Relaxed structures from a DFT study of GeH4 adsorbed on bare α-quartz SiO2(0001), closed by siloxane bridges

They can include metastable forms and reference structures, such as a clean host or a free molecule. Learned potentials proposed many of the starting structures, and made any amorphous part.

A slab (GeH18O77Si35), relaxed in r2SCAN+rVV10 with the first 56 atoms held:
131
Lattice="12.8783 0 0 -6.4392 11.153 0 0 0 25" pbc="T T F"
O 4.898 0.035 5
H 0.004 0.703 5.009
O 0.299 1.628 5
H 8.283 2.296 5.009
O 8.578 3.221 5
H 3.683 3.89 5.009
O 3.978 4.815 5
H -0.916 5.483 5.009
O -0.621 6.408 5
H 7.363 7.076 5.009
O 7.658 8.001 5
H 2.764 8.669 5.009
O 3.058 9.595 5
H -1.836 10.263 5.009
H 6.634 0.006 5.192
H 2.035 1.599 5.192
H 10.314 3.192 5.192
H 5.714 4.786 5.192
H 1.115 6.379 5.192
H -3.485 7.972 5.192
H 4.794 9.565 5.192
O 7.541 0.274 5.441
O 2.942 1.867 5.441
O -1.658 3.46 5.441
O 6.621 5.053 5.441
O 2.022 6.647 5.441
O -2.578 8.24 5.441
O 5.701 9.833 5.441
Si 4.106 0.968 6.098
Si -0.493 2.562 6.098
Si 7.786 4.155 6.098
Si 3.187 5.748 6.098
Si -1.413 7.341 6.098
Si 6.866 8.935 6.098
Si 2.267 10.528 6.098
O 9.677 0.513 6.697
O 5.077 2.107 6.697
O 0.478 3.7 6.697
O 8.757 5.293 6.697
O 4.157 6.887 6.697
O -0.442 8.48 6.697
O -5.042 10.073 6.697
O -0.869 1.538 7.291
O 7.41 3.131 7.291
O 2.81 4.724 7.291
O -1.789 6.317 7.291
O 6.49 7.911 7.291
O 1.891 9.504 7.291
O -2.709 11.097 7.291
Si 10.744 0.739 7.89
Si 6.144 2.333 7.89
Si 1.545 3.926 7.89
Si -3.054 5.519 7.89
Si 5.224 7.113 7.89
Si 0.625 8.706 7.89
Si -3.974 10.299 7.89
O 6.543 0.881 8.457
O 1.947 2.474 8.455
O 10.224 4.066 8.454
O 5.624 5.661 8.457
O 1.025 7.254 8.458
O -3.575 8.846 8.457
O 4.704 10.44 8.457
O 10.154 1.574 9.134
O 5.554 3.168 9.134
O 0.956 4.761 9.135
O -3.644 6.353 9.134
O 4.632 7.947 9.133
O 0.032 9.541 9.133
O -4.564 11.134 9.134
Si 1.864 1.482 9.717
Si 10.141 3.075 9.717
Si 5.541 4.668 9.719
Si 0.943 6.261 9.72
Si -3.657 7.854 9.719
Si 4.62 9.447 9.719
Si 0.02 11.04 9.718
O 7.703 0.239 10.688
O 0.549 1.589 10.663
O 3.105 1.837 10.689
O 8.828 3.182 10.666
O -1.495 3.435 10.687
O 4.229 4.773 10.669
O 6.784 5.024 10.689
O -0.369 6.364 10.67
O 2.186 6.618 10.69
O 7.91 7.958 10.669
O -2.413 8.209 10.69
O 3.309 9.553 10.67
O 5.865 9.799 10.688
O -1.292 11.146 10.668
Si 7.83 0.318 12.303
Si 0.507 1.432 12.287
Si 3.23 1.912 12.305
Si 8.785 3.027 12.29
Si -1.369 3.506 12.302
Si 4.186 4.62 12.294
Si 6.911 5.098 12.305
Si -0.412 6.212 12.295
Si 2.312 6.693 12.306
Si 7.867 7.806 12.294
Si -2.287 8.284 12.305
Si 3.268 9.402 12.295
Si 5.993 9.877 12.303
Si -1.334 10.993 12.293
O 8.862 1.475 12.7
O 4.261 3.069 12.71
O -0.337 4.66 12.71
O 7.943 6.254 12.709
O 3.343 7.85 12.71
O -1.257 9.442 12.708
O -5.851 11.033 12.698
O -0.845 2.083 12.841
O 3.758 0.496 12.855
O 6.376 0.599 12.933
O 1.774 2.192 12.932
O 7.439 3.682 12.854
O 10.056 3.783 12.934
O 2.84 5.277 12.856
O 5.457 5.378 12.935
O -1.759 6.868 12.856
O 0.858 6.971 12.936
O 6.52 8.461 12.856
O -3.741 8.564 12.935
O 1.922 10.057 12.858
O 4.54 10.159 12.934
H 10.163 1.104 15.283
H -0.285 0.661 15.537
H -1.155 2.973 15.774
Ge 11.425 1.503 16.027
H 11.236 1.277 17.521

A slab (GeH18O77Si35), relaxed in r2SCAN+rVV10 with the first 56 atoms held:
131
Lattice="12.8783 0 0 -6.4392 11.153 0 0 0 25" pbc="T T F"
O 4.898 0.035 5
H 0.004 0.703 5.009
O 0.299 1.628 5
H 8.283 2.296 5.009
O 8.578 3.221 5
H 3.683 3.89 5.009
O 3.978 4.815 5
H -0.916 5.483 5.009
O -0.621 6.408 5
H 7.363 7.076 5.009
O 7.658 8.001 5
H 2.764 8.669 5.009
O 3.058 9.595 5
H -1.836 10.263 5.009
H 6.634 0.006 5.192
H 2.035 1.599 5.192
H 10.314 3.192 5.192
H 5.714 4.786 5.192
H 1.115 6.379 5.192
H -3.485 7.972 5.192
H 4.794 9.565 5.192
O 7.541 0.274 5.441
O 2.942 1.867 5.441
O -1.658 3.46 5.441
O 6.621 5.053 5.441
O 2.022 6.647 5.441
O -2.578 8.24 5.441
O 5.701 9.833 5.441
Si 4.106 0.968 6.098
Si -0.493 2.562 6.098
Si 7.786 4.155 6.098
Si 3.187 5.748 6.098
Si -1.413 7.341 6.098
Si 6.866 8.935 6.098
Si 2.267 10.528 6.098
O 9.677 0.513 6.697
O 5.077 2.107 6.697
O 0.478 3.7 6.697
O 8.757 5.293 6.697
O 4.157 6.887 6.697
O -0.442 8.48 6.697
O -5.042 10.073 6.697
O -0.869 1.538 7.291
O 7.41 3.131 7.291
O 2.81 4.724 7.291
O -1.789 6.317 7.291
O 6.49 7.911 7.291
O 1.891 9.504 7.291
O -2.709 11.097 7.291
Si 10.744 0.739 7.89
Si 6.144 2.333 7.89
Si 1.545 3.926 7.89
Si -3.054 5.519 7.89
Si 5.224 7.113 7.89
Si 0.625 8.706 7.89
Si -3.974 10.299 7.89
O 6.543 0.88 8.457
O 1.945 2.474 8.457
O 10.223 4.066 8.457
O 5.625 5.661 8.457
O 1.023 7.253 8.456
O -3.575 8.847 8.457
O 4.706 10.44 8.456
O 10.154 1.574 9.134
O 5.555 3.168 9.134
O 0.953 4.761 9.133
O -3.644 6.354 9.134
O 4.634 7.948 9.134
O 0.035 9.541 9.134
O -4.565 11.134 9.133
Si 1.861 1.481 9.719
Si 10.141 3.074 9.719
Si 5.542 4.668 9.719
Si 0.94 6.261 9.718
Si -3.657 7.854 9.719
Si 4.622 9.448 9.718
Si 0.022 11.041 9.719
O 7.704 0.245 10.689
O 0.549 1.587 10.668
O 3.105 1.836 10.689
O 8.828 3.179 10.668
O -1.495 3.43 10.69
O 4.229 4.773 10.667
O 6.784 5.024 10.69
O -0.372 6.366 10.668
O 2.184 6.616 10.687
O 7.909 7.958 10.668
O -2.414 8.21 10.69
O 3.309 9.555 10.666
O 5.865 9.803 10.688
O -1.291 11.145 10.669
Si 7.83 0.318 12.304
Si 0.507 1.434 12.293
Si 3.231 1.911 12.304
Si 8.785 3.026 12.294
Si -1.369 3.506 12.305
Si 4.186 4.619 12.292
Si 6.91 5.098 12.306
Si -0.413 6.214 12.293
Si 2.311 6.69 12.302
Si 7.866 7.806 12.293
Si -2.288 8.285 12.305
Si 3.266 9.401 12.291
Si 5.991 9.879 12.303
Si -1.333 10.993 12.294
O 8.861 1.475 12.709
O 4.263 3.068 12.707
O -0.337 4.662 12.709
O 7.94 6.255 12.711
O 3.346 7.847 12.7
O -1.257 9.441 12.709
O -5.857 11.036 12.708
O 2.837 5.272 12.849
O 3.759 0.495 12.855
O 6.377 0.598 12.935
O -0.84 2.09 12.855
O 1.778 2.192 12.934
O 7.438 3.682 12.855
O 10.056 3.785 12.935
O 5.455 5.378 12.935
O -1.76 6.869 12.855
O 0.858 6.973 12.933
O 6.518 8.462 12.853
O -3.742 8.564 12.934
O 1.918 10.054 12.852
O 4.537 10.158 12.933
H 5.159 7.545 15.386
H 2.861 6.615 15.556
H 3.211 9.07 15.612
Ge 3.792 7.725 16.023
H 3.915 7.67 17.538

A slab (GeH18O77Si35), relaxed in r2SCAN+rVV10 with the first 56 atoms held:
131
Lattice="12.8783 0 0 -6.4392 11.153 0 0 0 25" pbc="T T F"
O 4.898 0.035 5
H 0.004 0.703 5.009
O 0.299 1.628 5
H 8.283 2.296 5.009
O 8.578 3.221 5
H 3.683 3.89 5.009
O 3.978 4.815 5
H -0.916 5.483 5.009
O -0.621 6.408 5
H 7.363 7.076 5.009
O 7.658 8.001 5
H 2.764 8.669 5.009
O 3.058 9.595 5
H -1.836 10.263 5.009
H 6.634 0.006 5.192
H 2.035 1.599 5.192
H 10.314 3.192 5.192
H 5.714 4.786 5.192
H 1.115 6.379 5.192
H -3.485 7.972 5.192
H 4.794 9.565 5.192
O 7.541 0.274 5.441
O 2.942 1.867 5.441
O -1.658 3.46 5.441
O 6.621 5.053 5.441
O 2.022 6.647 5.441
O -2.578 8.24 5.441
O 5.701 9.833 5.441
Si 4.106 0.968 6.098
Si -0.493 2.562 6.098
Si 7.786 4.155 6.098
Si 3.187 5.748 6.098
Si -1.413 7.341 6.098
Si 6.866 8.935 6.098
Si 2.267 10.528 6.098
O 9.677 0.513 6.697
O 5.077 2.107 6.697
O 0.478 3.7 6.697
O 8.757 5.293 6.697
O 4.157 6.887 6.697
O -0.442 8.48 6.697
O -5.042 10.073 6.697
O -0.869 1.538 7.291
O 7.41 3.131 7.291
O 2.81 4.724 7.291
O -1.789 6.317 7.291
O 6.49 7.911 7.291
O 1.891 9.504 7.291
O -2.709 11.097 7.291
Si 10.744 0.739 7.89
Si 6.144 2.333 7.89
Si 1.545 3.926 7.89
Si -3.054 5.519 7.89
Si 5.224 7.113 7.89
Si 0.625 8.706 7.89
Si -3.974 10.299 7.89
O 6.543 0.88 8.455
O 1.945 2.474 8.457
O 10.224 4.066 8.457
O 5.623 5.66 8.457
O 1.024 7.253 8.456
O -3.575 8.846 8.457
O 4.707 10.44 8.455
O 10.154 1.574 9.134
O 5.554 3.168 9.134
O 0.953 4.76 9.133
O -3.645 6.354 9.134
O 4.635 7.948 9.134
O 0.036 9.541 9.134
O -4.564 11.134 9.134
Si 1.862 1.481 9.719
Si 10.142 3.074 9.719
Si 5.541 4.668 9.719
Si 0.941 6.261 9.717
Si -3.658 7.854 9.718
Si 4.623 9.448 9.717
Si 0.022 11.042 9.718
O 7.705 0.247 10.687
O 0.55 1.586 10.669
O 3.105 1.837 10.69
O 8.829 3.18 10.668
O -1.493 3.43 10.689
O 4.229 4.773 10.669
O 6.784 5.023 10.689
O -0.372 6.366 10.666
O 2.186 6.615 10.686
O 7.908 7.959 10.668
O -2.415 8.209 10.689
O 3.31 9.557 10.665
O 5.866 9.803 10.689
O -1.29 11.146 10.667
Si 7.831 0.32 12.302
Si 0.507 1.434 12.294
Si 3.232 1.911 12.305
Si 8.787 3.027 12.293
Si -1.367 3.506 12.305
Si 4.186 4.62 12.294
Si 6.911 5.098 12.305
Si -0.413 6.214 12.291
Si 2.313 6.692 12.301
Si 7.865 7.807 12.293
Si -2.289 8.285 12.304
Si 3.267 9.401 12.29
Si 5.991 9.879 12.304
Si -1.333 10.993 12.293
O 8.863 1.475 12.708
O 4.262 3.069 12.709
O -0.335 4.663 12.707
O 7.942 6.255 12.708
O 3.346 7.848 12.7
O -1.256 9.441 12.704
O -5.856 11.035 12.709
O 1.918 10.054 12.848
O 3.76 0.495 12.855
O 6.377 0.6 12.932
O -0.839 2.09 12.855
O 1.778 2.191 12.935
O 7.44 3.682 12.855
O 10.057 3.785 12.934
O 2.839 5.277 12.854
O 5.457 5.378 12.935
O -1.76 6.868 12.854
O 0.858 6.976 12.927
O 6.519 8.462 12.855
O -3.742 8.565 12.934
O 4.536 10.159 12.933
H 0.162 9.955 15.373
H 1.978 8.264 15.492
H -0.396 7.557 15.717
Ge 0.609 8.656 16.026
H 0.696 8.851 17.533
